Relaxed crystal structures

MgIn (Pm-3m), relaxed in r2SCAN:
{"group": "Pm-3m", "cell": {"a": 3.574}, "sites": [["Mg", "1a", 0, 0, 0], ["In", "1b", 0.5, 0.5, 0.5]]}

WRe (Pm-3m), relaxed in r2SCAN:
{"group": "Pm-3m", "cell": {"a": 3.129}, "sites": [["W", "1a", 0, 0, 0], ["Re", "1b", 0.5, 0.5, 0.5]]}

WTc (Pm-3m), relaxed in r2SCAN:
{"group": "Pm-3m", "cell": {"a": 3.113}, "sites": [["W", "1a", 0, 0, 0], ["Tc", "1b", 0.5, 0.5, 0.5]]}

MgGa (Pm-3m), relaxed in r2SCAN:
{"group": "Pm-3m", "cell": {"a": 3.335}, "sites": [["Mg", "1a", 0, 0, 0], ["Ga", "1b", 0.5, 0.5, 0.5]]}
